Relaxed surfaces of ZnMg4S5 (I4/m)

Miller indices refer to the conventional cell with roughly a = 8.2 Å, c = 5.2 Å. A slab's termination, or an adsorbate's site, needn't be the most stable one. Unless it was free, the lattice is the bulk crystal's, which may come from another functional.

A (310) slab (16 Mg, 20 S and 4 Zn atoms), relaxed in r2SCAN:
40
Lattice="5.1807 0 0 2.5904 12.9393 0 0 0 22.1533" pbc="T T F"
S 5.181 0.059 7.094
S 2.59 2.591 7.135
S 5.181 5.11 7.121
S 2.59 7.761 7.087
S 5.181 10.363 7.14
Mg 2.59 0.048 7.304
Mg 2.59 5.15 7.324
Mg 5.181 7.739 7.307
Mg 2.59 10.353 7.319
Zn 5.181 2.594 7.413
Zn 5.181 10.358 9.628
Mg 2.59 2.604 9.719
Mg 5.181 5.174 9.729
Mg 2.59 7.761 9.717
Mg 2.59 12.93 9.687
S 5.181 2.575 9.81
S 2.59 5.187 9.842
S 5.181 7.802 9.8
S 2.59 10.352 9.808
S 5.181 12.901 9.814
S 5.181 0.013 12.344
S 2.59 2.626 12.34
S 5.181 5.175 12.345
S 5.181 10.34 12.311
S 2.59 7.725 12.353
Mg 5.181 7.766 12.436
Mg 2.59 10.353 12.424
Mg 5.181 12.924 12.434
Mg 5.181 2.597 12.467
Zn 2.59 5.17 12.525
Zn 2.59 12.933 14.74
Mg 2.59 2.54 14.849
Mg 5.181 5.174 14.834
Mg 2.59 7.788 14.846
Mg 5.181 10.377 14.829
S 2.59 5.164 15.013
S 2.59 10.417 15.032
S 5.181 12.936 15.018
S 5.181 2.528 15.06
S 5.181 7.766 15.066

A (001) slab (16 Mg, 20 S and 4 Zn atoms), relaxed in r2SCAN with the first 20 atoms held:
40
Lattice="8.1835 0 0 0 8.1835 0 0 0 22.0911" pbc="T T F"
S 0 0 9.75
Mg 5.737 0.819 9.75
S 3.294 1.667 9.75
Mg 0.819 2.446 9.75
S 6.517 3.294 9.75
Zn 4.092 4.092 9.75
S 1.667 4.89 9.75
Mg 7.364 5.737 9.75
S 4.89 6.517 9.75
Mg 2.446 7.364 9.75
Zn 0 0 12.341
S 5.758 0.798 12.341
Mg 3.273 1.645 12.341
S 0.798 2.425 12.341
Mg 6.538 3.273 12.341
S 4.092 4.092 12.341
Mg 1.645 4.911 12.341
S 7.385 5.758 12.341
Mg 4.911 6.538 12.341
S 2.425 7.385 12.341
S 5.766 0.795 7.1
S 0.795 2.417 7.1
S 4.092 4.092 7.12
S 7.389 5.766 7.1
S 2.417 7.389 7.1
Zn 0 0 7.336
Mg 3.262 1.634 7.257
Mg 6.55 3.262 7.257
Mg 1.634 4.921 7.257
Mg 4.921 6.55 7.257
Mg 5.726 0.829 14.834
Mg 0.829 2.458 14.834
Zn 4.092 4.092 14.755
Mg 7.354 5.726 14.834
Mg 2.458 7.354 14.834
S 0 0 14.971
S 3.297 1.675 14.991
S 6.509 3.297 14.991
S 1.675 4.887 14.991
S 4.887 6.509 14.991
